Relaxed point defects in NaGa5S8 (Cmc21)

Each is one defect in a periodic cell, named by the atoms that it adds and removes. Nearby atoms may have rearranged, and its site needn't be the most stable one. Unless it was free, the lattice is the bulk crystal's, which may come from another functional.

Ga in place of one S atom (Ga41Na8S63, charge -2, atomic moments summing to 0.5 μB), loosely relaxed in r2SCAN+rVV10:
112
Lattice="7.2897 -7.2396 0 7.2897 7.2396 0 0 0 23.3577" pbc="T T T"
Na 3.737 -2.756 0.085
Na 10.843 -2.755 0.084
Na 7.29 0.912 0.087
Na 7.29 -6.332 0.206
S 1.96 -0.986 1.372
S 12.621 -0.987 1.372
S 5.393 -4.587 1.546
S 9.188 -4.587 1.546
S 5.53 -0.974 1.56
S 9.051 -0.974 1.56
S 5.484 2.659 1.558
S 9.096 2.659 1.558
Ga 5.51 4.547 2.801
Ga 9.071 4.547 2.801
Ga 5.561 -2.807 2.897
Ga 9.02 -2.806 2.897
Ga 1.85 0.756 2.919
Ga 5.462 0.839 2.889
Ga 9.118 0.839 2.889
Ga 12.73 0.756 2.919
S 3.631 -2.798 4.283
S 10.95 -2.798 4.283
S 7.29 0.721 4.326
S 7.29 4.76 4.32
Ga 7.29 -6.818 4.367
S 7.29 -2.688 4.409
S 3.748 1.008 4.36
S 10.833 1.009 4.36
Ga 7.29 2.719 5.509
Ga 7.29 -4.779 5.606
Ga 3.68 -0.908 5.572
Ga 10.9 -0.907 5.572
S 5.388 2.761 6.84
S 9.192 2.761 6.84
S 5.357 -4.446 6.93
S 9.224 -4.446 6.93
S 1.764 -0.873 6.85
S 5.561 -0.906 6.89
S 9.02 -0.906 6.89
S 12.816 -0.873 6.851
Ga 5.466 0.95 8.296
Ga 9.114 0.95 8.296
Ga 1.846 0.968 8.313
Ga 12.734 0.969 8.314
Ga 5.451 4.554 8.326
Ga 9.13 4.554 8.326
Ga 5.466 -2.693 8.396
Ga 9.115 -2.693 8.396
S 7.29 -6.281 9.601
S 3.664 0.872 9.631
S 10.917 0.872 9.631
S 7.29 1.002 9.602
S 7.29 4.498 9.607
S 7.29 -2.743 9.71
S 3.628 -2.603 9.69
S 10.953 -2.603 9.689
Na 7.29 -0.825 11.611
Na 3.659 2.723 11.61
Na 10.921 2.723 11.61
Na 7.29 6.344 11.588
S 5.452 -2.704 13.258
S 9.128 -2.704 13.258
S 1.806 0.915 13.255
S 5.483 0.916 13.267
S 9.097 0.916 13.266
S 12.774 0.915 13.255
S 5.455 4.533 13.263
S 9.125 4.533 13.263
Ga 5.514 -4.513 14.578
Ga 9.067 -4.513 14.578
Ga 1.868 -0.892 14.579
Ga 5.421 -0.898 14.583
Ga 9.16 -0.897 14.583
Ga 12.712 -0.892 14.579
Ga 5.515 2.728 14.589
Ga 9.066 2.728 14.589
S 7.29 -0.806 16.006
S 3.643 2.814 16.007
S 10.937 2.814 16.007
S 7.29 6.44 16.003
S 7.29 -4.619 16.07
S 3.643 -0.997 16.073
S 10.937 -0.996 16.073
S 7.29 2.629 16.08
Ga 7.29 -2.686 17.309
Ga 3.64 0.937 17.315
Ga 10.94 0.937 17.315
Ga 7.29 4.567 17.317
S 5.38 -2.704 18.535
S 9.2 -2.704 18.535
S 1.731 0.918 18.543
S 5.559 0.925 18.528
S 9.021 0.925 18.528
S 12.849 0.918 18.543
S 5.379 4.552 18.543
S 9.201 4.553 18.543
Ga 5.478 -4.51 20.035
Ga 9.103 -4.51 20.035
Ga 5.464 -0.886 20.019
Ga 9.116 -0.886 20.019
Ga 5.47 2.735 20.023
Ga 9.111 2.735 20.023
Ga 1.823 -0.884 20.053
Ga 12.757 -0.884 20.053
S 7.29 -4.479 21.329
S 3.658 -0.868 21.316
S 7.29 -0.918 21.296
S 10.921 -0.868 21.315
S 3.647 2.679 21.3
S 10.934 2.679 21.3
S 7.291 2.772 21.307
S 7.29 6.329 21.329

One Na vacancy (Ga80Na15S128, charge -1), relaxed in r2SCAN+rVV10:
223
Lattice="-14.5795 0 0 -7.2897 14.4792 0 0 0 -23.3577" pbc="T T T"
Na -7.291 8.192 -23.355
S -12.763 2.74 -21.835
S -9.133 2.697 -21.802
S -5.445 2.697 -21.801
S -1.817 2.74 -21.837
S -16.382 6.327 -21.787
S -12.776 6.326 -21.787
S -9.093 6.311 -21.794
S -5.486 6.311 -21.793
S -16.419 9.941 -21.793
S -12.737 9.94 -21.793
S -9.13 9.923 -21.788
S -5.448 9.922 -21.788
S -20.098 13.509 -21.832
S -9.06 13.509 -21.832
S -16.378 13.555 -21.8
S -12.777 13.554 -21.8
Ga -12.747 0.886 -20.585
Ga -1.832 0.887 -20.586
Ga -9.174 0.886 -20.474
Ga -5.403 0.885 -20.474
Ga -16.354 4.494 -20.473
Ga -12.803 4.495 -20.472
Ga -9.066 4.5 -20.467
Ga -5.512 4.499 -20.466
Ga -16.452 8.13 -20.464
Ga -12.704 8.129 -20.464
Ga -9.16 8.119 -20.464
Ga -5.417 8.119 -20.463
Ga -20.091 11.749 -20.472
Ga -12.801 11.749 -20.466
Ga -9.065 11.75 -20.471
Ga -16.355 11.75 -20.465
S -14.579 0.791 -19.105
S -7.289 0.793 -19.059
S -10.972 0.976 -19.028
S -3.605 0.977 -19.028
S -10.929 4.418 -19.04
S -3.648 4.418 -19.04
S -14.579 4.606 -18.974
S -7.289 4.598 -18.977
S -14.578 8.038 -19.044
S -7.289 8.024 -19.041
S -18.225 8.22 -18.968
S -10.932 8.219 -18.968
S -18.219 11.645 -19.041
S -10.937 11.646 -19.041
S -14.578 11.84 -18.974
S -7.288 11.824 -18.971
Ga -14.579 2.65 -17.783
Ga -18.232 13.541 -17.771
Ga -10.925 13.542 -17.771
Ga -7.289 2.659 -17.749
Ga -10.929 6.286 -17.736
Ga -3.646 6.286 -17.736
Ga -14.578 9.908 -17.739
Ga -7.288 9.901 -17.739
S -12.67 2.673 -16.523
S -9.208 2.675 -16.519
S -5.369 2.675 -16.519
S -1.908 2.672 -16.523
S -16.305 6.299 -16.507
S -12.851 6.299 -16.508
S -9.011 6.299 -16.504
S -5.564 6.3 -16.504
S -16.496 9.918 -16.507
S -12.661 9.919 -16.507
S -9.207 9.916 -16.505
S -5.37 9.917 -16.505
S -20.141 13.543 -16.519
S -16.317 13.545 -16.521
S -12.84 13.545 -16.522
S -9.015 13.543 -16.519
Ga -12.754 0.872 -15.035
Ga -9.115 0.87 -15.034
Ga -5.462 0.869 -15.034
Ga -1.822 0.871 -15.034
Ga -16.398 4.479 -15.037
Ga -12.759 4.48 -15.038
Ga -9.11 4.483 -15.033
Ga -5.467 4.483 -15.033
Ga -16.401 8.109 -15.025
Ga -12.751 8.109 -15.026
Ga -9.11 8.11 -15.023
Ga -5.463 8.109 -15.024
Ga -20.048 11.737 -15.035
Ga -16.402 11.738 -15.036
Ga -12.756 11.738 -15.037
Ga -9.11 11.736 -15.035
S -10.934 0.82 -13.738
S -3.643 0.82 -13.738
S -14.578 0.913 -13.744
S -7.288 0.913 -13.746
S -14.579 4.439 -13.742
S -7.289 4.435 -13.74
S -10.936 4.524 -13.745
S -3.643 4.524 -13.745
S -18.221 8.059 -13.73
S -10.932 8.059 -13.73
S -7.286 8.148 -13.732
S -14.576 8.153 -13.736
S -14.579 11.689 -13.745
S -7.29 11.685 -13.74
S -18.225 11.773 -13.744
S -10.934 11.773 -13.745
Na -10.943 2.675 -11.681
Na -3.649 2.674 -11.681
Na -14.585 6.291 -11.682
Na -7.29 6.287 -11.679
Na -18.234 9.92 -11.683
Na -10.943 9.92 -11.683
Na -14.586 13.541 -11.684
Na -7.298 13.54 -11.684
S -12.781 0.922 -10.11
S -9.094 0.922 -10.11
S -5.49 0.922 -10.109
S -1.803 0.922 -10.11
S -16.422 4.542 -10.108
S -12.74 4.541 -10.108
S -9.135 4.542 -10.109
S -5.446 4.542 -10.108
S -16.385 8.16 -10.109
S -12.778 8.159 -10.108
S -9.094 8.163 -10.109
S -5.488 8.163 -10.108
S -20.03 11.782 -10.109
S -16.426 11.781 -10.11
S -12.738 11.781 -10.11
S -9.134 11.782 -10.109
Ga -12.809 2.733 -8.777
Ga -9.066 2.733 -8.778
Ga -5.514 2.733 -8.777
Ga -1.771 2.733 -8.778
Ga -16.449 6.352 -8.776
Ga -12.71 6.351 -8.776
Ga -9.164 6.355 -8.78
Ga -5.416 6.354 -8.779
Ga -16.355 9.972 -8.78
Ga -12.806 9.972 -8.779
Ga -9.061 9.975 -8.778
Ga -5.52 9.975 -8.777
Ga -20 13.593 -8.778
Ga -16.455 13.593 -8.778
Ga -12.705 13.593 -8.778
Ga -9.16 13.593 -8.777
S -10.937 2.823 -7.364
S -3.643 2.823 -7.364
S -14.58 6.438 -7.359
S -7.29 6.448 -7.367
S -18.226 10.065 -7.363
S -10.934 10.065 -7.363
S -14.58 13.682 -7.365
S -7.29 13.684 -7.362
S -14.58 2.64 -7.289
S -7.291 2.642 -7.291
S -10.936 6.26 -7.289
S -3.644 6.26 -7.288
S -14.581 9.876 -7.293
S -7.291 9.886 -7.287
S -18.227 13.501 -7.291
S -10.932 13.501 -7.291
Ga -7.291 4.578 -6.05
Ga -14.58 11.81 -6.05
Ga -10.948 0.954 -6.037
Ga -3.632 0.955 -6.037
Ga -14.581 4.57 -6.035
Ga -18.227 8.195 -6.047
Ga -10.936 8.195 -6.047
Ga -7.29 11.819 -6.035
S -12.858 0.942 -4.82
S -9.018 0.94 -4.834
S -5.562 0.94 -4.835
S -1.722 0.943 -4.819
S -16.499 4.55 -4.818
S -12.662 4.55 -4.819
S -9.209 4.564 -4.831
S -5.372 4.564 -4.832
S -16.308 8.179 -4.827
S -12.854 8.179 -4.827
S -9.017 8.184 -4.826
S -5.565 8.185 -4.825
S -19.951 11.814 -4.818
S -16.499 11.797 -4.832
S -12.661 11.796 -4.832
S -9.208 11.814 -4.818
Ga -12.802 2.741 -3.305
Ga -9.121 2.747 -3.345
Ga -5.462 2.747 -3.346
Ga -1.781 2.741 -3.302
Ga -16.403 6.36 -3.347
Ga -12.759 6.359 -3.347
Ga -9.116 6.371 -3.344
Ga -5.468 6.37 -3.344
Ga -16.403 9.989 -3.343
Ga -12.759 9.989 -3.343
Ga -9.109 10.004 -3.346
Ga -5.472 10.005 -3.345
Ga -20.086 13.623 -3.302
Ga -16.414 13.61 -3.345
Ga -12.746 13.61 -3.346
Ga -9.071 13.623 -3.302
S -10.938 2.708 -2.062
S -3.646 2.707 -2.061
S -7.291 2.802 -2.064
S -14.581 6.316 -2.057
S -7.292 6.332 -2.056
S -10.938 6.422 -2.055
S -3.645 6.422 -2.056
S -18.227 9.948 -2.057
S -10.934 9.947 -2.058
S -14.581 10.034 -2.053
S -7.291 10.05 -2.051
S -14.58 13.561 -2.07
S -18.225 13.66 -2.056
S -10.933 13.659 -2.057
S -14.58 2.729 -1.986
S -7.289 13.64 -1.989
Na -7.285 0.939 -0.008
Na -10.966 4.552 -0.003
Na -3.618 4.553 -0.004
Na -14.578 8.168 -0.001
Na -18.251 11.817 0.002
Na -10.905 11.813 0
